Relaxed structures: amorphous SiO2/HfO2 with an oxide layer of 75% P and 25% Mg

Each slab has the added oxide between SiO2 below and HfO2 above. Learned potentials melted, quenched and relaxed it. DFT then relaxed only its middle, for up to 12 steps.

A slab (Hf24Mg2O113P6Si24), relaxed in r2SCAN:
169
Lattice="10.5 0 0 0 10.5 0 0 0 30" pbc="T T F"
O 8.274 3.358 5.379
O 6.327 1.685 5.46
O 5.627 4.313 5.694
O 10.084 5.055 5.788
O 4.597 10.316 5.82
O 1.891 0.118 5.919
Si 6.782 3.162 5.951
O 0.167 2.249 6.093
Si 9.652 3.538 6.235
O 1.067 7.062 6.241
O 9.786 10.264 6.22
O 9.02 7.674 6.26
O 7.184 9.766 6.322
Si 5.993 0.391 6.388
O 3.303 5.57 6.535
O 3.271 8.268 6.46
Si 3.222 9.884 6.54
Si 0.534 0.724 6.622
Si 10.114 6.482 6.598
Si 8.67 9.215 6.751
Si 4.653 4.762 6.96
Si 2.508 6.942 6.952
O 6.888 3.154 7.579
O 4.352 3.371 7.796
O 9.363 3.619 7.818
O 5.704 0.952 7.912
O 5.41 5.811 7.926
O 3.261 10.345 8.092
O 9.987 6.098 8.19
O 0.81 0.624 8.252
Si 5.638 2.513 8.385
O 8.748 9.251 8.372
O 2.224 7.022 8.545
Si 9.175 4.836 8.857
O 6.569 7.898 8.87
Si 2.168 0.381 9.142
O 7.698 5.417 9.121
Si 6.348 6.304 9.126
Si 7.807 8.705 9.598
O 5.285 2.519 9.941
Si 2.181 7.869 9.949
O 2.004 9.495 9.999
O 2.209 1.682 10.074
O 10.064 4.578 10.16
O 0.8 7.261 10.483
O 5.8 5.995 10.602
O 8.686 7.722 10.597
O 7.128 9.789 10.594
O 7.881 2.966 10.777
O 3.357 7.5 10.993
Si 10.079 7.632 11.416
Si 5.023 2.401 11.527
Si 2.036 2.203 11.613
Si 0.108 4.61 11.636
O 1.534 3.788 11.679
O 9.163 1.113 11.837
O 5.813 1.083 11.991
P 8.58 2.555 11.992
O 10.391 9.154 11.963
Si 6.296 10.058 11.972
O 3.537 2.136 12.132
O 5.327 3.852 12.137
Si 5.815 5.379 12.091
O 5.118 8.988 12.206
O 10.211 6.133 12.327
O 1.117 1.097 12.438
O 9.739 3.515 12.47
Si 4.06 7.755 12.455
Si 10.298 0.156 12.57
O 7.247 5.274 12.89
O 4.874 6.407 12.89
O 7.784 2.639 13.334
O 7.301 10.051 13.255
O 3.029 7.987 13.654
O 8.57 8.047 13.826
Si 7.582 4.154 14.028
O 9.642 10.376 14.052
P 8.341 9.469 14.246
Mg 9.559 6.489 14.364
O 6.256 3.787 14.898
O 8.771 4.75 14.924
O 0.436 7.33 15.287
Hf 2.275 7.623 15.498
O 7.865 9.694 15.649
O 6.409 1.397 15.877
O 2.079 9.645 15.99
O 2.226 5.509 16.061
P 6.127 2.877 16.167
O 4.749 3.155 16.673
Mg 8.809 4.681 16.922
O 3.236 1.106 17.096
O 7.297 3.349 17.081
O 0.623 3.804 17.062
O 3.471 7.669 17.145
P 2.088 0.098 17.159
O 0.696 0.766 17.272
P 1.675 4.931 17.335
O 7.823 6.333 17.258
Hf 7.038 0.045 17.371
O 7.801 8.722 18.075
O 2.795 4.365 18.277
O 0.998 5.91 18.321
O 8.582 0.975 18.382
P 7.501 7.259 18.409
O 5.932 1.483 18.535
Hf 0.072 2.29 18.511
Hf 3.904 2.554 18.512
O 5.489 9.654 18.48
O 2.33 9.802 18.538
O 9.11 3.863 18.801
Hf 4.072 8.277 18.831
O 6.007 7.022 18.918
O 1.957 2.101 19.13
O 5.502 3.911 19.052
Hf 7.286 2.921 19.256
O 8.356 6.896 19.625
O 3.7 6.655 20.01
O 3.958 1.397 20.245
Hf 5.633 0.246 20.308
Hf 1.998 0.389 20.34
O 10.472 1.388 20.265
Hf 5.332 5.386 20.322
Hf 1.99 5.459 20.261
Hf 9.019 10.45 20.35
Hf 9.441 5.396 20.387
O 7.361 1.496 20.657
O 0.482 4.043 20.681
O 7.336 4.426 20.732
O 0.437 6.593 20.72
O 3.828 9.412 20.693
O 0.314 9.522 20.747
O 3.737 4.249 20.825
O 7.29 9.428 20.776
O 2.079 0.078 22.407
O 5.58 0.082 22.409
O 9.071 0.082 22.408
O 2.079 5.329 22.412
O 5.581 5.333 22.413
O 9.072 5.334 22.414
O 2.083 2.803 22.603
O 5.584 2.805 22.608
O 9.082 2.806 22.606
O 2.082 8.052 22.605
O 5.582 8.054 22.609
O 9.081 8.055 22.606
Hf 0.333 3.918 22.894
Hf 3.833 3.918 22.894
Hf 7.332 3.923 22.897
Hf 0.332 9.166 22.89
Hf 3.834 9.167 22.891
Hf 7.331 9.172 22.894
Hf 2.082 1.331 23.99
Hf 5.583 1.332 23.994
Hf 9.081 1.333 23.992
Hf 2.082 6.581 23.995
Hf 5.583 6.582 23.998
Hf 9.081 6.584 23.997
O 0.33 0.037 24.36
O 3.831 0.036 24.363
O 7.33 0.038 24.37
O 0.334 2.478 24.419
O 3.832 2.478 24.42
O 7.333 2.48 24.421
O 0.331 5.288 24.365
O 3.832 5.287 24.368
O 7.33 5.289 24.376
O 0.333 7.729 24.42
O 3.831 7.729 24.422
O 7.333 7.731 24.423

A slab (Hf24Mg2O113P6Si24), relaxed in r2SCAN:
169
Lattice="10.5 0 0 0 10.5 0 0 0 30" pbc="T T F"
O 10.432 10.447 5.106
O 2.629 0.649 5.207
O 0.204 5.222 5.204
O 7.85 9.579 5.23
O 2.8 4.302 5.324
O 0.784 2.546 5.385
O 5.471 4.987 5.436
O 8.093 5.905 5.395
O 6.049 7.687 5.589
O 9.876 7.841 5.558
O 5.212 10.276 5.603
Si 1.084 0.961 5.688
Si 1.238 4.073 5.785
Si 9.383 9.387 5.799
O 4.524 2.376 5.92
Si 6.55 6.152 5.902
Si 9.622 6.257 5.905
Si 4.257 4.004 6.019
Si 6.425 9.243 5.987
Si 4.026 0.804 6.076
O 1.032 0.646 7.276
O 1.184 4.244 7.397
O 9.28 9.691 7.405
O 6.723 6.075 7.497
O 9.85 6.064 7.523
O 3.598 0.367 7.609
O 4.113 4.438 7.577
O 6.734 9.429 7.589
Si 5.269 5.512 8.306
Si 2.177 0.593 8.398
O 7.815 1.216 8.443
Si 0.467 5.274 8.417
Si 8.024 10.09 8.353
O 5.628 2.714 8.723
O 4.636 6.934 8.907
O 8.064 3.796 9.119
Si 7.179 2.485 9.197
O 1.604 6.181 9.176
O 2.064 1.922 9.312
O 2.122 9.828 9.421
O 10.205 4.737 9.714
O 8.411 9.342 9.689
O 5.453 4.971 9.854
O 5.177 0.453 10.334
Si 5.192 2.091 10.266
Si 8.839 4.358 10.442
Si 4.817 6.392 10.476
Si 1.906 5.743 10.729
O 6.742 2.299 10.789
Si 2.241 2.597 10.776
O 1.943 4.153 10.809
O 4.243 8.769 10.918
Si 2.733 9.457 10.857
O 3.875 2.598 11.032
O 8.117 5.587 11.202
O 3.373 6.253 11.19
Si 8.564 9.611 11.252
O 9.334 0.53 11.418
O 9.212 3.191 11.491
O 5.984 6.874 11.524
Si 5.442 9.807 11.468
O 1.645 8.598 11.643
O 7.012 9.52 11.717
O 2.882 0.308 11.778
O 1.052 2.017 11.775
O 0.748 6.276 11.758
O 9.484 8.418 11.871
Si 9.959 1.89 12.03
P 7.009 5.916 12.345
Si 0.442 7.768 12.302
O 6.339 4.712 12.839
O 4.979 10.107 13.005
Si 3.482 0.159 13.287
O 7.687 6.828 13.346
O 9.623 1.826 13.649
O 0.309 7.829 13.915
O 8.628 10.032 14.038
O 3.893 1.613 14.078
Mg 8.841 8.117 14.108
O 2.477 9.979 14.249
P 8.984 0.842 14.669
Mg 1.585 8.632 15.15
O 7.718 1.496 15.283
P 3.848 1.575 15.6
O 3.025 7.397 15.627
O 10.025 0.698 15.786
O 2.563 2.202 16.141
O 4.234 0.218 16.239
O 4.932 2.533 16.244
O 9.353 8.553 16.515
O 4.9 6.186 16.846
O 7.918 6.463 16.825
P 3.433 6.555 16.782
O 2.582 5.229 16.94
Hf 6.819 1.871 17.015
O 1.553 9.681 17.031
O 7.304 3.654 17.131
P 9.009 7.348 17.406
Hf 10.209 10.361 17.63
Hf 3.365 3.293 17.731
O 10.31 6.593 17.701
O 8.106 0.315 17.805
Hf 6.533 5.312 17.933
Hf 3.283 9.905 17.904
O 2.941 7.349 18.111
O 5.143 8.931 18.455
O 3.371 1.396 18.589
O 0.168 1.609 18.634
O 5.022 3.959 18.597
O 8.314 7.947 18.723
Hf 1.458 5.933 18.889
O 5.975 1.145 18.951
O 0.121 4.1 19.119
Hf 6.901 9.823 19.09
O 2.595 4.304 19.273
O 0.024 9.281 19.316
O 7.7 4.838 19.415
O 5.378 6.353 19.612
P 0.164 2.638 19.757
O 3.143 9.751 19.992
O 0.12 6.438 20.267
Hf 4.395 8.009 20.255
Hf 4.438 1.039 20.379
Hf 4.277 4.77 20.419
O 2.86 6.457 20.546
Hf 9.458 8.226 20.536
O 1.397 2.507 20.636
O 9.384 2.697 20.61
Hf 9.199 4.837 20.58
O 8.069 9.706 20.736
O 5.593 9.809 20.815
O 4.112 2.848 20.998
O 8.309 6.561 21.198
O 5.493 7.782 22.036
O 5.53 4.924 22.141
O 0.38 4.692 22.212
O 0.353 8.19 22.217
O 2.885 8.143 22.308
O 0.45 0.874 22.368
O 5.697 1.177 22.365
O 2.962 4.681 22.367
O 2.902 1.025 22.453
Hf 2.062 2.889 22.595
Hf 1.855 6.343 22.613
Hf 6.889 9.838 22.601
O 8.157 4.382 22.657
Hf 1.774 9.839 22.677
Hf 7.098 6.208 22.784
O 8.133 8.234 22.828
O 8.208 0.749 23.253
Hf 7.009 2.687 23.743
Hf 4.372 8.116 23.722
Hf 9.736 4.567 23.841
Hf 4.492 4.817 23.876
Hf 9.794 7.909 23.879
Hf 4.424 0.93 23.975
Hf 9.969 1.23 23.974
O 3.648 2.894 24.045
O 0.733 2.893 24.12
O 0.542 6.319 24.183
O 3.229 6.434 24.212
O 5.721 6.646 24.158
O 5.667 9.653 24.171
O 8.602 6.259 24.302
O 0.14 9.804 24.327
O 3.118 9.776 24.284
O 8.82 2.839 24.683
O 6.18 4.172 24.662
O 5.95 1.62 24.982

A slab (Hf24Mg2O113P6Si24), relaxed in r2SCAN:
169
Lattice="10.5 0 0 0 10.5 0 0 0 30" pbc="T T F"
O 8.019 7.15 5.375
O 6.321 9.27 5.481
O 5.318 6.712 5.627
O 8.17 0.663 5.831
O 4.869 4.063 5.768
O 5.598 1.404 6.003
O 0.346 6.641 6.023
Si 6.573 7.713 5.953
O 3.066 2.214 6.181
Si 6.651 0.181 6.267
O 2.818 5.676 6.274
O 0.367 1.914 6.419
Si 4.449 5.534 6.368
Si 9.285 6.987 6.414
Si 4.62 2.615 6.5
O 8.524 3.012 6.6
Si 9.27 1.555 6.696
O 1.88 10.378 6.746
Si 1.857 1.486 6.978
Si 1.638 6.504 7.024
O 9.398 8.479 7.066
O 8.886 5.684 7.296
O 2.342 7.92 7.344
O 6.735 7.722 7.573
Si 8.494 4.187 7.712
O 6.513 10.289 7.866
O 9.37 0.597 8.019
O 4.791 5.529 7.963
Si 1.972 9.331 7.979
O 4.869 2.918 8.102
Si 9.541 9.507 8.322
O 7.057 4.287 8.413
O 1.124 5.967 8.491
O 2.27 1.735 8.566
O 9.59 3.572 8.741
Si 6.81 8.898 8.683
Si 5.484 4.293 8.757
O 0.569 9.319 8.815
O 3.149 9.835 8.971
O 8.329 9.013 9.277
Si 2.772 0.723 9.786
O 5.832 8.722 9.902
O 2.674 4.728 10.002
Si 1.324 5.629 10.066
O 5.253 4.418 10.323
Si 9.47 3.755 10.388
O 4.203 6.853 10.591
O 0.072 4.875 10.701
O 1.497 0.757 10.755
O 4.073 0.818 10.823
Si 3.962 5.277 10.785
O 8.068 4.401 11.012
O 9.874 2.382 11.086
Si 5.386 7.804 11.127
O 1.573 6.72 11.274
O 6.6 6.762 11.525
Si 0.106 1.002 11.557
O 9.624 10.286 11.635
Si 7.343 5.41 12.066
O 4.763 8.936 12.149
Si 4.383 0.053 12.238
O 3.788 4.994 12.316
Si 1.499 6.675 12.915
O 5.64 0.71 13.106
O 0.6 1.168 13.146
O 6.295 4.603 13.062
O 8.545 5.887 13.06
O 3.08 0.159 13.203
O 2.674 2.754 13.154
O 0.041 7.284 13.335
Si 3.001 4.268 13.493
Mg 9.592 9.9 13.505
O 1.663 5.187 13.618
O 2.564 7.637 13.594
O 8.341 8.361 13.598
Si 2.088 1.36 13.781
P 9.085 7.102 13.873
O 5.227 6.609 14.097
P 5.564 5.155 14.361
P 5.922 0.331 14.642
O 4.229 4.35 14.615
Hf 4.014 8.156 14.828
O 5.617 9.327 14.763
O 7.381 0.57 14.974
O 9.151 6.695 15.331
O 10.278 9.722 15.305
O 2.07 1.467 15.353
O 4.902 1.062 15.503
O 6.466 4.925 15.524
O 2.832 9.413 15.897
Mg 8.659 10.259 16.333
O 8.686 3.877 16.436
O 4.065 7.235 16.573
Hf 0.978 8.921 16.722
Hf 3.264 0.763 16.823
Hf 8.003 5.699 16.766
O 6.464 7.092 17.098
O 9.489 8.913 17.531
Hf 7.631 2.791 17.716
P 5.074 6.942 17.702
O 5.73 2.283 17.842
O 1.253 7.239 17.757
O 8.265 0.844 17.899
O 2.876 2.506 17.856
O 1.501 10.405 17.935
O 4.724 5.542 18.2
O 7.293 4.719 18.36
O 4.322 0.056 18.459
O 8.782 6.778 18.497
O 1.436 4.53 18.753
O 4.936 7.895 18.906
P 9.112 8.232 18.874
P 2.065 3.177 19.034
Hf 4.807 1.959 19.537
O 7.976 9.043 19.477
O 1.124 2.121 19.552
O 8.372 2.759 19.639
Hf 1.194 6.519 19.616
O 10.366 8.309 19.78
Hf 8.12 0.611 19.884
O 3.297 3.414 20.002
O 2.453 8.731 20.038
Hf 1.269 10.468 20.004
Hf 4.266 9.392 20.114
Hf 8.135 4.783 20.186
Hf 4.72 5.07 20.187
O 5.87 3.447 20.265
O 6.154 0.653 20.494
O 9.927 5.716 20.537
O 9.926 0.512 20.611
O 3.127 0.675 20.588
O 2.935 6.094 20.571
O 6.486 5.975 20.652
O 1.144 4.687 22.263
O 4.639 4.689 22.266
O 8.148 4.691 22.265
O 1.139 9.938 22.258
O 4.649 9.939 22.259
O 8.143 9.941 22.258
O 1.148 1.967 22.446
O 4.642 1.967 22.451
O 8.145 1.966 22.452
O 1.145 7.213 22.456
O 4.644 7.215 22.453
O 8.142 7.216 22.454
Hf 2.894 0.849 22.737
Hf 6.393 0.85 22.74
Hf 9.895 0.847 22.738
Hf 2.894 6.096 22.748
Hf 6.393 6.099 22.745
Hf 9.893 6.097 22.748
Hf 1.146 3.431 23.844
Hf 4.643 3.432 23.846
Hf 8.147 3.432 23.845
Hf 1.144 8.682 23.843
Hf 4.645 8.684 23.842
Hf 8.144 8.687 23.843
O 2.889 4.723 24.222
O 6.394 4.726 24.216
O 9.898 4.725 24.223
O 2.891 9.973 24.205
O 6.396 9.979 24.214
O 9.893 9.977 24.213
O 2.893 2.279 24.271
O 6.393 2.285 24.267
O 9.897 2.282 24.265
O 2.896 7.533 24.274
O 6.392 7.536 24.271
O 9.892 7.535 24.271

A slab (Hf24Mg2O113P6Si24), relaxed in r2SCAN:
169
Lattice="10.5 0 0 0 10.5 0 0 0 30" pbc="T T F"
O 5.676 0.878 5.261
O 5.989 3.707 5.393
O 4.788 8.552 5.477
O 7.83 5.786 5.668
O 5.156 6.067 6.023
Si 5.959 2.256 6.143
O -0.001 6.681 6.116
Si 5.198 10.013 6.08
Si 6.423 5.077 6.169
O 2.629 6.923 6.155
Si 4.192 7.309 6.383
O 2.158 2.069 6.537
O 1.403 4.589 6.532
Si 8.938 6.659 6.523
O 8.448 8.192 6.516
O 3.774 10.405 6.749
O 8.978 0.225 6.751
O 7.445 2.252 6.766
Si 1.363 6.176 6.856
O 10.113 2.678 7.059
O 6.44 9.789 7.101
O 4.737 2.256 7.243
Si 1.163 3.161 7.219
Si 3.377 1.341 7.333
Si 8.029 9.513 7.309
Si 8.837 1.728 7.364
O 6.666 4.734 7.763
O 8.926 6.031 8.034
O 4.245 7.67 7.98
O 1.363 6.406 8.483
O 6.693 7.176 8.604
Si 7.486 5.762 8.717
O 2.813 1.052 8.83
O 1.645 3.34 8.774
O 8.263 9.516 8.919
O 8.643 1.626 8.971
Si 5.213 7.354 9.221
Si 1.325 4.989 9.461
Si 7.866 0.382 9.728
O 6.195 0.403 9.779
O 7.775 4.893 10.073
O 10.344 4.998 10.093
O 5.024 6.019 10.139
O 5.13 8.528 10.281
Si 3.004 1.37 10.402
O 4.067 2.554 10.786
O 2.244 5.323 10.77
Si 5.236 10.033 10.803
Si 9.09 4.448 10.922
O 0.03 9.667 10.93
O 3.723 0.043 11.004
O 1.501 1.625 10.959
O 8.23 0.504 11.281
O 9.542 2.944 11.342
Si 5.159 5.901 11.762
O 8.917 7.609 11.765
Si 0.351 2.146 11.918
Si 10.378 8.534 11.932
O 1.149 7.477 12.018
Si 2.228 6.296 12.088
Si 4.888 2.789 12.211
O 5.24 4.389 12.227
O 5.991 10.01 12.245
O 6.392 2.098 12.317
O 6.617 6.619 12.257
O 8.759 5.219 12.356
O 3.804 6.619 12.37
Si 7.119 0.658 12.457
O 1.192 3.328 12.736
P 8.129 6.627 12.673
O 10.456 1.16 13.102
O 3.999 2.276 13.39
O 1.639 5.557 13.474
O 10.114 9.049 13.586
O 8.015 0.305 13.76
Si 9.608 0.107 13.949
P 1.234 4.169 13.999
O 8.325 6.942 14.123
O 10.229 4.128 14.54
Mg 3.195 2.154 15.032
O 2.102 3.722 15.108
Mg 9.795 7.769 15.216
O 9.93 0.31 15.511
O 5.719 4.109 15.583
O 4.315 9.21 15.577
O 6.994 1.773 15.804
O 0.132 6.038 15.934
P 9.868 4.689 16.013
O 5.429 6.956 16.017
O 2.395 0.701 16.076
O 8.386 4.862 16.079
P 5.965 2.803 16.325
O 2.962 7.1 16.254
O 4.609 2.028 16.43
P 4.269 7.883 16.392
O 0.508 8.531 16.701
Hf 6.566 5.555 16.936
Hf 0.764 10.459 16.964
O 10.384 3.706 17.055
Hf 4.074 0.036 17.157
O 7.771 7.174 17.49
O 7.902 9.624 17.479
Hf 7.819 1.147 17.624
Hf 1.354 6.818 17.582
O 6.608 3.221 17.671
O 4.33 8.497 17.82
O 9.865 0.764 18.188
O 5.807 0.52 18.252
P 7.863 8.395 18.409
O 2.479 10.303 18.436
O 10.262 6.058 18.46
O 2.179 5.131 18.557
O 5.692 5.785 18.605
Hf 0.285 4.054 19.152
O 9.129 8.315 19.256
O 6.596 8.574 19.34
O 1.732 7.65 19.403
O 7.812 1.514 19.559
O 9.09 4.524 19.975
O 0.367 2.351 20.123
Hf 6.308 0.129 20.207
Hf 2.669 9.312 20.186
Hf 9.75 0.777 20.315
Hf 2.743 5.973 20.331
Hf 9.528 6.454 20.321
Hf 5.76 6.65 20.362
O 3.967 7.652 20.523
O 7.671 6.514 20.684
O 0.847 10.013 20.804
O 4.41 10.218 20.775
O 4.438 5.074 20.853
O 0.91 5.21 20.851
O 8.043 10.072 20.965
O 2.635 0.94 22.491
O 6.135 0.944 22.491
O 9.627 0.945 22.492
O 2.636 6.19 22.49
O 6.133 6.193 22.489
O 9.627 6.194 22.49
O 2.64 3.664 22.682
O 6.14 3.666 22.687
O 9.639 3.668 22.688
O 2.64 8.915 22.683
O 6.14 8.917 22.688
O 9.638 8.919 22.688
Hf 0.889 4.78 22.974
Hf 4.389 4.782 22.974
Hf 7.888 4.784 22.977
Hf 0.89 10.03 22.975
Hf 4.391 10.031 22.976
Hf 7.888 10.034 22.979
Hf 2.64 2.195 24.074
Hf 6.139 2.196 24.077
Hf 9.638 2.198 24.076
Hf 2.64 7.444 24.073
Hf 6.14 7.444 24.076
Hf 9.638 7.447 24.075
O 0.886 0.901 24.444
O 4.39 0.901 24.447
O 0.886 6.151 24.442
O 4.389 6.15 24.446
O 7.884 6.154 24.449
O 7.885 0.905 24.451
O 0.892 3.342 24.5
O 4.387 3.343 24.501
O 7.89 3.346 24.503
O 0.892 8.592 24.5
O 4.389 8.592 24.501
O 7.891 8.595 24.503

A slab (Hf24Mg2O113P6Si24), relaxed in r2SCAN:
169
Lattice="10.5 0 0 0 10.5 0 0 0 30" pbc="T T F"
O 1.223 1.496 5.522
O 0.797 4.043 5.515
O 8.543 4.627 5.491
O 10.306 6.548 5.513
O 3.434 2.932 5.806
O 5.775 4.204 5.752
O 0.224 9.252 5.85
Si 10.056 5 5.995
Si 1.808 2.898 6.131
Si 1.114 0.074 6.303
Si 7.151 4.893 6.315
O 6.842 6.506 6.347
O 2.092 7.518 6.343
Si 0.482 7.724 6.395
O 2.669 10.062 6.356
Si 4.738 3.371 6.709
O 4.549 8.046 6.653
Si 3.081 8.616 6.991
Si 5.918 7.465 7.284
O 5.706 2.26 7.479
O 10.038 4.964 7.626
O 0.391 0.531 7.671
O 1.788 3.089 7.768
O 7.397 4.171 7.761
O 6.677 8.809 7.766
O 8.363 1.619 7.856
O 4.088 4.281 7.905
O 0.072 7.45 7.97
Si 7.131 2.637 8.246
Si 9.507 0.617 8.479
Si 2.647 4.184 8.641
O 1.87 5.605 8.63
O 5.611 6.534 8.576
O 2.691 8.867 8.556
O 8.942 9.605 8.583
Si 0.286 5.98 8.651
Si 7.537 9.067 9.111
O 6.727 2.651 9.786
O 9.866 1.013 9.999
Si 6.449 6.489 9.983
O 7.519 7.71 9.971
Si 2.876 9.549 10.011
O 1.985 0.408 10.103
O 2.732 3.578 10.136
O 10.238 6.012 10.144
O 6.924 10.223 10.074
O 4.412 9.885 10.346
O 7.416 5.271 10.484
Si 0.656 0.831 10.941
O 5.25 6.576 11.081
Si 5.724 10.362 11.146
O 2.353 8.536 11.166
Si 6.233 2.803 11.31
O 0.771 2.317 11.591
Si 2.053 3.446 11.613
O 5.603 1.373 11.693
O 5.152 3.995 11.668
Si 0.134 5.906 11.715
O 1.391 4.93 11.888
Si 7.868 4.831 12.017
O 7.601 3.229 12.101
O 0.506 10.139 12.078
Si 5.299 5.5 12.289
O 0.357 7.388 12.341
O 9.347 5.242 12.433
Si 1.272 8.714 12.354
O 6.011 9.399 12.448
O 2.794 2.858 12.85
O 6.766 5.561 12.977
O 4.204 6.048 13.369
O 7.49 0.397 13.72
Mg 1.09 2.207 13.824
O 2.066 8.809 13.808
P 6.433 9.729 13.938
O 9.932 1.383 14.365
O 7.093 8.48 14.524
O 5.244 10.24 14.691
Si 8.43 1.292 14.764
O 7.762 2.831 14.947
P 4.016 6.009 14.917
O 1.353 3.706 15.05
O 3.792 4.508 15.191
O 2.685 6.779 15.17
P 1.878 8.204 15.26
O 3.187 2.014 15.423
O 7.836 5.397 15.522
O 0.497 7.938 15.634
P 2.666 3.407 15.69
O 5.152 6.585 15.688
P 7.675 3.964 16.033
O 8.112 0.401 16.145
Mg 4.236 0.557 16.226
O 2.679 9.094 16.246
Hf 7.197 7.266 16.341
O 6.286 3.833 16.668
O 8.8 3.669 17.029
O 6.358 9.133 16.992
P 6.961 0.025 17.149
O 5.917 1.087 17.182
O 2.685 3.696 17.166
O 8.682 8.035 17.307
O 3.496 0.414 18.176
O 6.933 6.07 18.183
Hf 2.22 9.399 18.349
O 0.453 0.006 18.423
O 7.808 0.019 18.482
O 0.623 2.712 18.631
Hf 5.748 4.239 18.585
O 4.029 5.396 18.639
O 0.538 5.157 18.695
Hf 9.49 9.115 18.758
Hf 9.465 3.787 18.928
O 0.721 8.012 18.873
Hf 2.359 3.977 19.078
O 4.378 2.918 19.202
O 7.307 3.051 19.238
O 3.29 8.125 19.307
Hf 3.921 1.165 20.013
Hf 0.588 1.279 20.072
Hf 7.63 1.283 20.15
Hf 0.361 6.495 20.103
Hf 4.202 6.689 20.146
Hf 7.366 6.652 20.113
O 9.086 7.721 20.156
O 5.866 7.817 20.294
O 9.386 2.401 20.402
O 2.277 2.467 20.45
O 5.78 0.472 20.515
O 5.886 5.167 20.534
O 9.187 5.202 20.482
O 2.228 10.392 20.473
O 9.28 10.409 20.528
O 2.256 5.498 20.582
O 0.512 1.147 22.221
O 4.019 1.143 22.216
O 7.524 1.143 22.216
O 0.522 6.399 22.23
O 4.028 6.398 22.222
O 7.522 6.396 22.225
O 0.519 3.873 22.419
O 4.022 3.87 22.407
O 7.522 3.869 22.416
O 0.517 9.118 22.422
O 4.018 9.118 22.415
O 7.522 9.115 22.418
Hf 2.273 4.989 22.706
Hf 5.772 4.987 22.704
Hf 9.27 4.988 22.712
Hf 2.268 10.235 22.705
Hf 5.771 10.232 22.699
Hf 9.268 10.236 22.706
Hf 0.518 2.4 23.806
Hf 4.02 2.4 23.798
Hf 7.519 2.396 23.803
Hf 4.021 7.649 23.809
Hf 7.52 7.648 23.812
Hf 0.519 7.651 23.816
O 2.268 1.108 24.173
O 5.771 1.104 24.168
O 9.266 1.105 24.179
O 2.273 3.548 24.228
O 5.767 3.546 24.229
O 9.268 3.547 24.236
O 2.278 6.357 24.18
O 5.771 6.354 24.182
O 9.269 6.356 24.188
O 2.269 8.8 24.236
O 5.769 8.798 24.232
O 9.268 8.799 24.24
